Relaxed point defects in ZnMgGa2Al2Te2Se6 (Cmm2)

Each is one defect in a periodic cell, named by the atoms that it adds and removes. Nearby atoms may have rearranged, and its site needn't be the most stable one. Unless it was free, the lattice is the bulk crystal's, which may come from another functional.

Se in place of one Al atom (Al7Ga8Mg4Se25Te8Zn4, charge +3), loosely relaxed in r2SCAN+rVV10:
56
Lattice="7.8382 -7.9446 0 -7.8382 -7.9446 0 0 0 -11.6076" pbc="T T T"
Zn 3.862 -11.855 -11.471
Zn 3.85 -3.97 -11.541
Te -1.812 -11.991 -10.079
Te -5.814 -7.948 -10.064
Te -1.919 -7.933 -10.104
Te -1.786 -3.923 -10.059
Te 1.694 -11.863 -10.029
Te 1.712 -4.015 -10.042
Te 5.235 -7.972 -9.906
Te 2.438 -7.938 -9.842
Ga 1.946 -13.896 -8.416
Ga -1.924 -9.959 -8.449
Ga -1.892 -5.941 -8.423
Ga 1.928 -2.003 -8.416
Ga 5.799 -5.89 -8.28
Ga -2.06 -2.09 -8.255
Ga 2.025 -10.045 -8.223
Ga 2.057 -5.811 -8.227
Se -0.013 -14.097 -6.959
Se -3.902 -10.093 -7.026
Se -3.885 -5.827 -7.015
Se -0.008 -9.763 -6.935
Se 0.032 -6.13 -6.93
Se -0.026 -1.8 -6.941
Se 3.956 -5.692 -6.752
Se 3.912 -10.165 -6.728
Mg -0.044 -11.94 -5.562
Mg -3.835 -7.964 -5.625
Mg -0.014 -3.963 -5.552
Mg 3.963 -7.916 -5.465
Se 2.218 -11.795 -4.23
Se -6.007 -8.061 -4.211
Se -1.813 -7.955 -4.055
Se 1.79 -7.915 -4.123
Se -2.101 -3.987 -4.067
Se 2.107 -3.959 -4.113
Se -2.082 -11.933 -4.03
Se 6.063 -7.923 -3.996
Al -1.956 -9.942 -2.682
Al 1.992 -9.863 -2.733
Al -1.92 -5.965 -2.716
Se -5.826 -5.918 -2.739
Al 1.944 -5.934 -2.744
Al -1.954 -1.997 -2.686
Al 2.007 -2.033 -2.69
Al 5.8 -5.959 -2.615
Se 0.066 -10.083 -1.291
Se 3.918 -9.845 -1.275
Se 0.02 -5.823 -1.261
Se 0.017 -2.121 -1.268
Se -3.904 -9.837 -1.243
Se -3.879 -6.065 -1.183
Se 3.823 -6.047 -1.245
Se -0.242 -13.694 -0.979
Zn -7.737 -7.951 -0.175
Zn 0.046 -7.963 -0.186

Se in place of one Al atom (Al7Ga8Mg4Se25Te8Zn4, charge +1), loosely relaxed in r2SCAN+rVV10:
56
Lattice="7.8382 -7.9446 0 -7.8382 -7.9446 0 0 0 -11.6076" pbc="T T T"
Zn 3.879 -11.855 -11.45
Zn 0.008 -7.944 -11.482
Zn 3.891 -3.968 -11.483
Zn 0.001 -0.043 -11.454
Te -1.761 -11.962 -10.092
Te 5.647 -7.958 -10.054
Te -2.191 -7.925 -10.11
Te 1.725 -3.974 -10.052
Te 1.725 -11.905 -10.02
Te -5.686 -7.946 -10.015
Te 2.161 -7.939 -10.031
Te -1.772 -3.978 -10.048
Ga -1.96 -9.941 -8.463
Ga 1.959 -9.912 -8.37
Ga -5.868 -5.953 -8.366
Ga -1.951 -5.973 -8.396
Ga 5.889 -5.975 -8.388
Ga 1.973 -5.947 -8.381
Ga -1.965 -1.991 -8.378
Ga 1.962 -2.004 -8.381
Se -3.883 -10.137 -6.98
Se -0.036 -9.738 -6.974
Se 0.008 -14.062 -6.923
Se 3.916 -10.084 -6.913
Se 0.004 -6.128 -6.946
Se -3.897 -5.81 -6.925
Se 3.943 -5.785 -6.937
Se 0.003 -1.833 -6.927
Mg -0.033 -11.883 -5.591
Mg -3.862 -7.995 -5.6
Mg 3.949 -7.922 -5.535
Mg -0.014 -3.988 -5.548
Se 2.171 -11.686 -4.196
Se -6.029 -8.174 -4.234
Se 1.821 -7.899 -4.095
Se 2.092 -4.014 -4.078
Se -2.063 -11.925 -4.035
Se -1.834 -7.949 -4.036
Se 6.029 -7.927 -4.015
Se -2.099 -3.969 -4.044
Se 1.955 -13.854 -2.772
Al -1.946 -9.936 -2.653
Al 1.966 -9.817 -2.663
Al -1.92 -5.957 -2.687
Al 1.948 -5.957 -2.671
Al 1.984 -2.065 -2.681
Al 5.839 -5.954 -2.637
Al -1.941 -1.981 -2.649
Se 0.028 -10.006 -1.244
Se -3.915 -9.855 -1.247
Se 3.928 -9.831 -1.241
Se -3.921 -6.054 -1.189
Se 3.891 -6.042 -1.219
Se -0.003 -5.871 -1.226
Se 0.028 -2.069 -1.245
Se -0.069 -13.771 -1.089

Te in place of one Mg atom (Al8Ga8Mg3Se24Te9Zn4, charge +2), relaxed in r2SCAN+rVV10:
56
Lattice="7.8382 -7.9446 0 -7.8382 -7.9446 0 0 0 -11.6076" pbc="T T T"
Zn -3.916 -11.917 -11.459
Zn 3.913 -11.916 -11.472
Zn -7.835 -7.946 -11.503
Zn 0.002 -7.944 -11.498
Te -5.663 -7.967 -10.072
Te 5.657 -7.961 -10.087
Te -2.183 -7.932 -10.081
Te 2.174 -7.928 -10.065
Te -1.749 -3.973 -10.065
Te 1.735 -3.974 -10.07
Te -1.742 -11.917 -10.004
Te 1.73 -11.916 -10.042
Ga -2.008 -9.896 -8.412
Ga 2.064 -9.914 -8.434
Ga -5.779 -5.981 -8.441
Ga 5.832 -5.997 -8.416
Ga -1.951 -5.95 -8.411
Ga 1.979 -5.941 -8.405
Ga -1.949 -1.995 -8.412
Ga 1.979 -2.006 -8.406
Se 0.054 -14.314 -7.005
Se 0.054 -9.526 -6.994
Se 0.013 -6.132 -6.964
Se 0.014 -1.817 -6.964
Se -3.909 -10.098 -6.925
Se 3.952 -10.097 -6.929
Se -3.891 -5.793 -6.933
Se 3.931 -5.791 -6.927
Te -0.057 -11.918 -5.557
Mg -0.011 -3.974 -5.565
Mg -3.918 -7.944 -5.549
Mg 3.922 -7.942 -5.548
Se -6.026 -7.972 -4.081
Se -1.831 -7.938 -4.054
Se 1.813 -7.912 -4.08
Se 6.009 -7.945 -4.055
Se -2.117 -3.971 -4.081
Se 2.08 -3.971 -4.059
Se 2.173 -11.915 -4.038
Se -2.282 -11.913 -3.936
Al -1.946 -5.946 -2.678
Al 1.944 -5.943 -2.66
Al -1.946 -1.993 -2.679
Al 1.945 -1.998 -2.662
Al -1.986 -9.835 -2.595
Al 1.95 -9.814 -2.632
Al -5.888 -6.07 -2.632
Al 5.852 -6.048 -2.596
Se 3.922 -9.863 -1.261
Se -3.916 -6.024 -1.26
Se 0.002 -13.793 -1.241
Se 0.002 -10.037 -1.242
Se -3.946 -9.846 -1.216
Se 3.893 -6.042 -1.216
Se -0.005 -5.873 -1.238
Se -0.005 -2.071 -1.242

Te in place of one Mg atom (Al8Ga8Mg3Se24Te9Zn4, charge +1, atomic moments summing to 0.6 μB), relaxed in r2SCAN+rVV10:
56
Lattice="7.8382 -7.9446 0 -7.8382 -7.9446 0 0 0 -11.6076" pbc="T T T"
Zn 0.012 -7.929 -11.505
Zn -3.909 -3.972 -11.503
Zn 3.919 -3.972 -11.472
Zn 0.012 -0.015 -11.505
Te -5.659 -7.983 -10.065
Te 5.654 -7.994 -10.116
Te -2.185 -7.894 -10.116
Te 2.179 -7.906 -10.065
Te -1.746 -11.917 -10.017
Te 1.763 -11.917 -10.045
Te -1.749 -3.972 -10.05
Te 1.753 -3.972 -10.041
Ga -1.98 -9.858 -8.457
Ga 5.859 -6.031 -8.457
Ga -5.844 -9.947 -8.379
Ga 2.104 -9.908 -8.448
Ga -5.734 -5.981 -8.448
Ga -1.919 -5.956 -8.4
Ga 1.995 -5.942 -8.379
Ga -1.92 -1.988 -8.4
Se 0.074 -14.293 -7.056
Se 0.074 -9.541 -7.056
Se -3.867 -10.077 -6.935
Se 3.977 -10.094 -6.924
Se 0.032 -6.125 -6.934
Se -3.86 -5.795 -6.924
Se 3.971 -5.812 -6.935
Se 0.031 -1.819 -6.934
Te -0.518 -11.917 -5.904
Mg -3.908 -7.942 -5.518
Mg 3.93 -7.947 -5.518
Mg -0.031 -3.972 -5.533
Se 2.075 -11.917 -4.062
Se -6.01 -7.947 -4.057
Se 1.828 -7.942 -4.057
Se -2.133 -3.972 -4.067
Se -1.819 -7.954 -4.024
Se 6.019 -7.935 -4.024
Se 2.051 -3.972 -4.046
Se -2.323 -11.917 -3.801
Al 1.955 -13.9 -2.673
Al 1.955 -9.934 -2.673
Al 1.951 -5.96 -2.662
Al -1.955 -5.948 -2.665
Al -1.955 -1.996 -2.664
Al 1.951 -1.984 -2.661
Al -1.97 -9.856 -2.547
Al 5.869 -6.033 -2.548
Se 3.919 -9.855 -1.255
Se -3.919 -6.034 -1.254
Se 0.024 -13.813 -1.208
Se 0.024 -10.02 -1.208
Se -3.959 -9.826 -1.186
Se 3.88 -6.062 -1.186
Se 0.001 -5.862 -1.241
Se 0.002 -2.082 -1.241

Te in place of one Zn atom (Al8Ga8Mg4Se24Te9Zn3, charge +4), relaxed in r2SCAN+rVV10:
56
Lattice="7.8382 -7.9446 0 -7.8382 -7.9446 0 0 0 -11.6076" pbc="T T T"
Zn 3.913 -11.916 -11.527
Zn 3.915 -3.972 -11.526
Te -7.826 -7.942 -11.362
Te -1.776 -11.928 -10.057
Te 1.746 -11.916 -10.075
Te -5.015 -7.943 -10.118
Te 4.998 -7.943 -10.126
Te -1.778 -3.959 -10.057
Te 1.747 -3.97 -10.076
Te -1.999 -7.943 -9.855
Te 2.007 -7.944 -9.835
Ga -5.765 -9.956 -8.418
Ga 5.777 -9.935 -8.41
Ga 5.778 -5.952 -8.41
Ga -5.767 -5.931 -8.418
Ga -1.921 -10.071 -8.247
Ga 1.962 -10.087 -8.239
Ga -1.923 -5.815 -8.247
Ga 1.96 -5.801 -8.24
Se 0.012 -14.185 -7.116
Se 0.013 -1.703 -7.118
Se -3.91 -10.136 -6.869
Se 3.943 -10.137 -6.851
Se -3.912 -5.751 -6.869
Se 3.942 -5.75 -6.853
Se 0.019 -9.843 -6.816
Se 0.017 -6.043 -6.817
Mg 0.001 -12.096 -5.584
Mg 0 -3.791 -5.584
Mg -3.907 -7.944 -5.538
Mg 3.894 -7.943 -5.526
Se -2.072 -11.957 -4.063
Se -6.044 -7.944 -4.088
Se -1.81 -7.944 -4.079
Se 1.783 -7.944 -4.09
Se 6.031 -7.943 -4.071
Se -2.072 -3.93 -4.061
Se 2.06 -11.96 -4.047
Se 2.059 -3.927 -4.046
Al -5.742 -9.894 -2.72
Al -1.944 -9.931 -2.719
Al 1.933 -9.933 -2.721
Al 5.737 -9.899 -2.72
Al -5.742 -5.993 -2.721
Al -1.944 -5.956 -2.72
Al 1.933 -5.955 -2.721
Al 5.738 -5.987 -2.72
Se 0.004 -13.778 -1.272
Se -0.003 -10.086 -1.259
Se -3.859 -9.842 -1.252
Se 3.856 -9.841 -1.255
Se -3.859 -6.046 -1.253
Se 3.857 -6.047 -1.255
Se -0.003 -5.802 -1.259
Se 0.003 -2.107 -1.272
Zn 0.01 -7.944 -0.182

Te in place of one Zn atom (Al8Ga8Mg4Se24Te9Zn3, charge +2), loosely relaxed in r2SCAN+rVV10:
56
Lattice="7.8382 -7.9446 0 -7.8382 -7.9446 0 0 0 -11.6076" pbc="T T T"
Te 7.786 -7.944 -11.606
Zn -3.92 -3.972 -11.501
Zn 3.92 -3.973 -11.502
Te -5.372 -7.945 -10.137
Te 5.301 -7.944 -10.095
Te -1.777 -11.901 -10.021
Te 1.751 -11.881 -10.047
Te -2.144 -7.942 -9.979
Te -1.778 -3.985 -10.022
Te 1.752 -4.006 -10.049
Te 2.097 -7.943 -9.93
Ga 1.996 -13.865 -8.415
Ga 5.845 -9.949 -8.387
Ga 5.844 -5.936 -8.386
Ga 1.997 -2.025 -8.414
Ga -1.949 -9.961 -8.311
Ga 1.974 -9.984 -8.286
Ga -1.951 -5.923 -8.31
Ga 1.972 -5.903 -8.286
Se 0.014 -14.137 -7.021
Se 0.015 -1.75 -7.021
Se -3.94 -10.079 -6.914
Se 3.958 -10.091 -6.877
Se 0.006 -9.785 -6.873
Se 0.004 -6.102 -6.873
Se -3.942 -5.807 -6.914
Se 3.955 -5.796 -6.877
Mg 0.002 -11.987 -5.568
Mg 0.002 -3.9 -5.568
Mg -4.004 -7.944 -5.478
Mg 4.002 -7.943 -5.457
Se -2.116 -11.902 -4.127
Se 2.116 -11.899 -4.118
Se -1.851 -7.943 -4.088
Se 1.834 -7.943 -4.099
Se -2.116 -3.984 -4.126
Se 2.116 -3.987 -4.117
Se -6.077 -7.943 -3.941
Se 6.084 -7.944 -3.922
Al -1.963 -13.816 -2.663
Al 1.984 -13.82 -2.67
Al -1.964 -9.928 -2.72
Al 1.975 -9.923 -2.72
Al -1.963 -5.959 -2.72
Al 1.975 -5.964 -2.72
Al -1.963 -2.07 -2.662
Al 1.984 -2.066 -2.67
Se 0.023 -13.34 -1.258
Se 0.008 -10.011 -1.285
Se -3.896 -9.867 -1.258
Se 3.914 -9.864 -1.256
Se -3.896 -6.021 -1.259
Se 3.915 -6.025 -1.257
Se 0.008 -5.877 -1.285
Se 0.023 -2.546 -1.257
Zn 0.001 -7.944 -0.031

Te in place of one Zn atom (Al8Ga8Mg4Se24Te9Zn3, charge +3, atomic moments summing to 0.6 μB), loosely relaxed in r2SCAN+rVV10:
56
Lattice="7.8382 -7.9446 0 -7.8382 -7.9446 0 0 0 -11.6076" pbc="T T T"
Zn -3.92 -3.973 -11.518
Zn 3.918 -3.972 -11.517
Te 7.833 -7.943 -11.43
Te 1.754 -11.898 -10.056
Te -5.181 -7.944 -10.116
Te 5.141 -7.943 -10.109
Te 1.753 -3.99 -10.056
Te -1.777 -11.914 -10.038
Te -1.778 -3.973 -10.037
Te -2.068 -7.942 -9.919
Te 2.053 -7.943 -9.895
Ga -5.802 -9.96 -8.409
Ga 5.81 -9.942 -8.396
Ga -5.803 -5.927 -8.409
Ga 5.809 -5.944 -8.396
Ga -1.937 -10.016 -8.278
Ga 1.965 -10.029 -8.264
Ga -1.938 -5.869 -8.277
Ga 1.965 -5.858 -8.263
Se 0.011 -14.162 -7.068
Se 0.012 -1.725 -7.068
Se -3.923 -10.107 -6.886
Se 3.946 -10.112 -6.864
Se -3.924 -5.78 -6.886
Se 3.945 -5.775 -6.864
Se 0.01 -9.811 -6.846
Se 0.01 -6.076 -6.846
Mg 0.001 -12.041 -5.577
Mg 0.001 -3.846 -5.578
Mg -3.958 -7.944 -5.5
Mg 3.95 -7.943 -5.486
Se -2.099 -11.924 -4.104
Se 2.095 -11.924 -4.094
Se -1.827 -7.943 -4.084
Se 1.806 -7.944 -4.096
Se -2.099 -3.962 -4.104
Se 2.094 -3.962 -4.094
Se -6.066 -7.943 -4.008
Se 6.061 -7.944 -3.99
Al -5.804 -9.958 -2.699
Al 5.81 -9.962 -2.694
Al -1.959 -9.93 -2.723
Al 1.958 -9.93 -2.725
Al -1.959 -5.956 -2.723
Al 1.958 -5.957 -2.725
Al -5.804 -5.929 -2.699
Al 5.811 -5.924 -2.694
Se 0.011 -13.538 -1.273
Se 0.002 -10.057 -1.278
Se -3.881 -9.854 -1.256
Se 3.886 -9.853 -1.256
Se -3.881 -6.035 -1.257
Se 3.886 -6.035 -1.257
Se 0.002 -5.83 -1.277
Se 0.011 -2.349 -1.273
Zn 0.004 -7.944 -0.114

Te in place of one Zn atom (Al8Ga8Mg4Se24Te9Zn3, charge +1, atomic moments summing to 0.6 μB), loosely relaxed in r2SCAN+rVV10:
56
Lattice="7.8382 -7.9446 0 -7.8382 -7.9446 0 0 0 -11.6076" pbc="T T T"
Zn -0.003 -7.945 -11.524
Zn -3.918 -3.971 -11.48
Zn 3.92 -3.974 -11.481
Te -1.763 -11.913 -10.015
Te 1.759 -11.908 -10.022
Te -5.543 -7.943 -9.986
Te -2.15 -7.944 -10.013
Te 2.13 -7.944 -9.966
Te 5.452 -7.943 -10.009
Te -1.763 -3.975 -10.013
Te 1.76 -3.978 -10.022
Ga -5.835 -9.947 -8.355
Ga -5.835 -5.939 -8.356
Ga -1.951 -13.877 -8.342
Ga 1.973 -9.959 -8.322
Ga -1.955 -9.937 -8.335
Ga -1.954 -5.951 -8.335
Ga 1.973 -5.928 -8.323
Ga -1.952 -2.01 -8.342
Se 0.025 -14.097 -6.937
Se -3.904 -10.104 -6.882
Se 3.942 -10.095 -6.888
Se 0.008 -9.762 -6.9
Se 0.009 -6.124 -6.9
Se -3.904 -5.782 -6.882
Se 3.942 -5.792 -6.889
Se 0.024 -1.789 -6.937
Mg -0.002 -11.931 -5.55
Mg -0.002 -3.955 -5.55
Mg -3.982 -7.943 -5.501
Mg 3.975 -7.943 -5.494
Se -2.131 -11.863 -4.132
Se 2.128 -11.864 -4.122
Se -1.855 -7.943 -4.071
Se 1.839 -7.944 -4.087
Se -2.131 -4.023 -4.132
Se 2.128 -4.023 -4.122
Se -6.056 -7.943 -3.966
Se 6.055 -7.943 -3.98
Al -1.978 -13.811 -2.707
Al 2.011 -13.809 -2.699
Al -1.959 -9.917 -2.692
Al 1.976 -9.91 -2.692
Al -1.959 -5.969 -2.691
Al 1.975 -5.977 -2.692
Al -1.979 -2.075 -2.707
Al 2.011 -2.078 -2.699
Se 0.021 -13.328 -1.355
Se 0.02 -2.56 -1.356
Se 0.013 -9.975 -1.268
Se 3.932 -6.031 -1.25
Se 0.013 -5.913 -1.267
Se -3.905 -9.86 -1.243
Se 3.932 -9.857 -1.25
Se -3.905 -6.028 -1.243
Te 7.547 -7.944 -0.379

Te in place of one Ga atom (Al8Ga7Mg4Se24Te9Zn4, charge +1), relaxed in r2SCAN+rVV10:
56
Lattice="7.8382 -7.9446 0 -7.8382 -7.9446 0 0 0 -11.6076" pbc="T T T"
Zn 7.783 -7.911 -11.556
Zn -3.857 -4.002 -11.586
Zn 0.015 -7.932 -11.53
Zn 3.923 -4.003 -11.498
Te 1.745 -11.845 -10.216
Te -5.616 -8.024 -10.216
Te -2.136 -7.944 -10.055
Te 2.168 -7.944 -10.072
Te 1.73 -3.987 -10.104
Te -1.771 -11.949 -10.015
Te 5.674 -7.919 -10.043
Te -1.77 -3.973 -10.05
Ga -1.931 -9.933 -8.401
Ga 1.981 -9.913 -8.41
Ga -1.83 -5.973 -8.406
Ga 1.944 -5.958 -8.417
Ga -1.936 -1.97 -8.408
Ga 1.998 -2.036 -8.429
Te 1.934 -13.917 -8.257
Ga 5.745 -5.948 -8.331
Se -3.897 -10.078 -6.965
Se 3.935 -10.1 -6.965
Se 0.032 -9.792 -6.959
Se 0.053 -1.812 -6.982
Se 0.056 -6.136 -6.919
Se 3.808 -5.774 -6.908
Se -3.617 -5.772 -6.761
Se -0.394 -14.109 -6.628
Mg 3.885 -7.949 -5.556
Mg 0.025 -3.956 -5.562
Mg -0.095 -11.863 -5.465
Mg -3.864 -8.003 -5.477
Se 2.062 -11.909 -4.075
Se -6.011 -7.957 -4.082
Se 5.968 -7.952 -4.053
Se 1.813 -7.95 -4.055
Se -2.077 -3.97 -4.079
Se -2.169 -11.875 -4.003
Se -1.789 -7.979 -4.007
Se 2.082 -3.966 -4.041
Al 1.956 -13.905 -2.709
Al 1.96 -9.931 -2.676
Al 5.866 -9.932 -2.679
Al -1.931 -5.955 -2.687
Al 1.964 -5.962 -2.671
Al 5.854 -5.955 -2.682
Al 1.942 -1.987 -2.667
Al -1.974 -9.93 -2.596
Se 0 -13.799 -1.285
Se 3.919 -9.849 -1.252
Se -3.91 -6.062 -1.295
Se 0.022 -10.028 -1.212
Se -3.957 -9.848 -1.196
Se 3.919 -6.063 -1.241
Se 0.011 -5.858 -1.246
Se -0.017 -2.061 -1.248

Te in place of one Al atom (Al7Ga8Mg4Se24Te9Zn4, charge +3), loosely relaxed in r2SCAN+rVV10:
56
Lattice="7.8382 -7.9446 0 -7.8382 -7.9446 0 0 0 -11.6076" pbc="T T T"
Zn 3.88 -11.851 -11.457
Zn 3.863 -3.966 -11.518
Te -1.8 -11.95 -10.069
Te -1.906 -7.918 -10.108
Te -1.768 -3.898 -10.058
Te 1.701 -11.868 -10.044
Te -5.83 -7.958 -10.049
Te 1.713 -4.011 -10.039
Te 5.233 -7.933 -9.918
Te 2.434 -7.94 -9.849
Ga 1.938 -13.888 -8.415
Ga -1.94 -9.939 -8.448
Ga -1.896 -5.92 -8.429
Ga 1.935 -2.011 -8.397
Ga -2.046 -13.799 -8.284
Ga 5.791 -9.999 -8.272
Ga 2.027 -10.048 -8.234
Ga 2.048 -5.812 -8.228
Se -0.02 -14.08 -6.957
Se -3.894 -10.093 -7.012
Se -0.009 -9.731 -6.955
Se -3.89 -5.82 -7.018
Se 0.022 -6.123 -6.933
Se -0.024 -1.795 -6.937
Se 3.929 -10.158 -6.753
Se 3.949 -5.692 -6.754
Mg -0.055 -11.9 -5.593
Mg -3.804 -7.963 -5.636
Mg 3.959 -7.919 -5.48
Mg -0.021 -3.962 -5.549
Se 2.219 -11.686 -4.309
Se -5.997 -8.172 -4.284
Se 1.789 -7.893 -4.137
Se -2.101 -4.005 -4.055
Se 2.111 -3.991 -4.126
Se -2.061 -11.949 -4.016
Se -1.808 -7.959 -4.037
Se 6.053 -7.928 -4.001
Te 1.923 -13.873 -2.74
Al -1.955 -9.95 -2.673
Al 1.986 -9.829 -2.747
Al -1.886 -5.971 -2.688
Al 1.945 -5.94 -2.739
Al 2.017 -2.08 -2.703
Al -1.957 -2.006 -2.689
Al 5.769 -5.98 -2.608
Se 0.075 -10.09 -1.29
Se 3.914 -9.851 -1.287
Se 0.02 -2.153 -1.284
Se -3.909 -9.843 -1.244
Se 3.81 -6.048 -1.232
Se 0.048 -5.824 -1.241
Se -3.798 -6.081 -1.123
Se -0.323 -13.761 -0.914
Zn 0.088 -7.97 -0.167
Zn 0.052 -0.075 -0.12

Mg in place of one Se atom (Al8Ga8Mg5Se23Te8Zn4, charge +2), loosely relaxed in r2SCAN+rVV10:
56
Lattice="7.8382 -7.9446 0 -7.8382 -7.9446 0 0 0 -11.6076" pbc="T T T"
Zn 3.901 -11.92 -11.494
Zn 0.001 -7.942 -11.516
Zn 7.804 -7.935 -11.547
Zn 3.958 -4.011 -11.474
Te 2.199 -7.958 -10.094
Te -2.204 -7.94 -10.12
Te 1.747 -3.978 -10.109
Te -1.761 -3.937 -10.09
Te -1.735 -11.951 -9.964
Te 1.718 -11.934 -10.034
Te -5.758 -7.879 -10.004
Te 5.723 -7.813 -9.949
Ga -5.753 -9.967 -8.468
Ga 5.767 -9.925 -8.455
Ga -1.96 -5.955 -8.454
Ga -1.949 -9.894 -8.434
Ga 1.968 -9.925 -8.429
Ga 2.014 -5.959 -8.434
Ga 1.876 -13.884 -8.281
Ga -1.764 -13.876 -8.158
Se 0.012 -9.74 -6.98
Se 0.019 -6.142 -7.009
Se 0.012 -1.923 -7.046
Se -3.883 -10.079 -6.941
Se 3.901 -10.097 -6.933
Se -3.899 -5.746 -6.945
Se 3.929 -5.738 -6.911
Mg -0.011 -15.459 -5.985
Mg -3.799 -7.902 -5.614
Mg 3.79 -7.91 -5.622
Mg -0.025 -11.79 -5.533
Mg 0.003 -4.059 -5.534
Se -2.125 -11.887 -4.112
Se 2.079 -11.905 -4.108
Se -5.944 -7.896 -4.119
Se 1.788 -7.931 -4.064
Se 5.931 -7.896 -4.125
Se -2.112 -3.995 -4.111
Se 2.094 -3.979 -4.077
Se -1.807 -7.932 -4.038
Al -1.974 -13.823 -2.684
Al 1.971 -13.832 -2.673
Al -1.958 -9.905 -2.661
Al 1.933 -9.913 -2.688
Al -1.949 -5.95 -2.663
Al 1.957 -5.958 -2.666
Al -1.97 -2.044 -2.716
Al 1.952 -2.03 -2.687
Se -0.005 -13.812 -1.295
Se -3.941 -9.857 -1.251
Se 3.918 -9.847 -1.296
Se 3.94 -6.059 -1.264
Se -3.929 -6.038 -1.258
Se -0.02 -2.039 -1.302
Se -0.002 -10.036 -1.24
Se 0.008 -5.85 -1.236

Mg in place of one Se atom (Al8Ga8Mg5Se23Te8Zn4, charge +4), relaxed in r2SCAN+rVV10:
56
Lattice="7.8382 -7.9446 0 -7.8382 -7.9446 0 0 0 -11.6076" pbc="T T T"
Zn 7.818 -7.955 -11.578
Zn 0.002 -7.939 -11.542
Te -2.21 -8.002 -10.119
Te 2.204 -8.019 -10.101
Te 1.9 -3.966 -10.105
Te -1.899 -3.936 -10.096
Te -5.755 -7.802 -10.012
Te 5.727 -7.756 -9.979
Te 1.362 -11.954 -9.792
Te -1.428 -11.952 -9.726
Ga -5.7 -9.907 -8.497
Ga 5.724 -9.879 -8.49
Ga -2.033 -5.979 -8.478
Ga 2.074 -5.987 -8.461
Ga -1.855 -9.755 -8.26
Ga 1.88 -9.804 -8.272
Ga 1.648 -14.037 -8.093
Ga -1.589 -14.044 -8.018
Se 0.015 -6.081 -7.099
Se 0.014 -1.957 -7.126
Se -3.999 -5.734 -6.984
Se 4.021 -5.738 -6.953
Se -3.862 -10.084 -6.93
Se 3.887 -10.107 -6.932
Se 0.021 -9.554 -6.762
Mg 0.007 -15.616 -5.883
Mg -3.799 -7.872 -5.622
Mg 3.785 -7.893 -5.63
Mg 0.003 -4.052 -5.56
Mg -0.012 -11.675 -5.406
Se -2.164 -11.878 -4.127
Se 2.132 -11.881 -4.106
Se -5.92 -7.887 -4.109
Se -1.794 -7.907 -4.07
Se 1.775 -7.898 -4.087
Se 5.918 -7.886 -4.132
Se -2.115 -3.989 -4.128
Se 2.103 -3.978 -4.105
Al -1.928 -2.028 -2.76
Al -1.946 -13.808 -2.708
Al 1.94 -13.807 -2.687
Al -1.945 -9.881 -2.707
Al 1.919 -9.88 -2.72
Al -1.922 -5.944 -2.689
Al 1.929 -5.943 -2.688
Al 1.921 -2.026 -2.732
Se 3.933 -9.728 -1.357
Se -0.009 -13.798 -1.283
Se -0.008 -10.033 -1.26
Se -3.944 -9.741 -1.314
Se -3.942 -6.07 -1.283
Se 3.953 -6.084 -1.294
Se -0.013 -2.062 -1.301
Se 0.005 -5.838 -1.225
Zn -3.716 -3.91 -0.301
Zn 3.772 -3.941 -0.259

Mg in place of one Se atom (Al8Ga8Mg5Se23Te8Zn4, charge -2), relaxed in r2SCAN+rVV10:
56
Lattice="7.8382 -7.9446 0 -7.8382 -7.9446 0 0 0 -11.6076" pbc="T T T"
Zn -0.003 -15.874 -11.481
Zn -3.858 -11.961 -11.452
Zn 3.875 -11.956 -11.485
Zn 0.002 -7.944 -11.479
Te -5.664 -7.828 -10.092
Te 5.672 -7.799 -10.065
Te -1.759 -3.963 -10.084
Te 1.753 -3.979 -10.087
Te -1.751 -12.032 -9.986
Te 1.753 -12.026 -10.031
Te -2.157 -7.944 -10.05
Te 2.139 -7.947 -10.013
Ga -1.919 -9.998 -8.452
Ga -5.788 -9.85 -8.546
Ga 5.795 -9.84 -8.542
Ga 1.932 -10.027 -8.448
Ga -1.96 -5.942 -8.378
Ga 1.998 -5.93 -8.356
Ga 1.586 -13.98 -8.028
Ga -1.532 -13.949 -7.977
Se 0.005 -1.724 -7.055
Se -3.914 -10.093 -7.002
Se 3.926 -10.101 -6.996
Se 0.011 -6.056 -6.954
Se -3.86 -5.807 -6.972
Se 0.008 -10.017 -6.939
Se 3.886 -5.803 -6.938
Mg 0.026 -15.127 -5.828
Mg -3.8 -7.93 -5.656
Mg 3.775 -7.938 -5.653
Mg -0.009 -12.287 -5.552
Mg -0.006 -3.898 -5.593
Se -2.127 -11.77 -4.116
Se 2.09 -11.724 -4.117
Se -5.89 -8.013 -4.102
Se 5.877 -7.996 -4.105
Se -2.084 -3.953 -4.091
Se 2.059 -3.964 -4.075
Se -1.813 -7.924 -4.041
Se 1.787 -7.903 -4.049
Al 1.838 -13.786 -2.925
Al -1.931 -13.804 -2.833
Al -1.985 -5.939 -2.694
Al 1.943 -5.933 -2.686
Al -1.979 -2.027 -2.655
Al -5.819 -9.985 -2.647
Al -1.947 -9.889 -2.645
Al 1.99 -9.85 -2.639
Se -0.016 -13.836 -1.379
Se -4.021 -5.981 -1.404
Se 3.956 -6.006 -1.347
Se -0.02 -5.868 -1.256
Se 0.014 -2.029 -1.292
Se 0.018 -10 -1.23
Se -3.893 -9.869 -1.202
Se 3.952 -9.817 -1.195
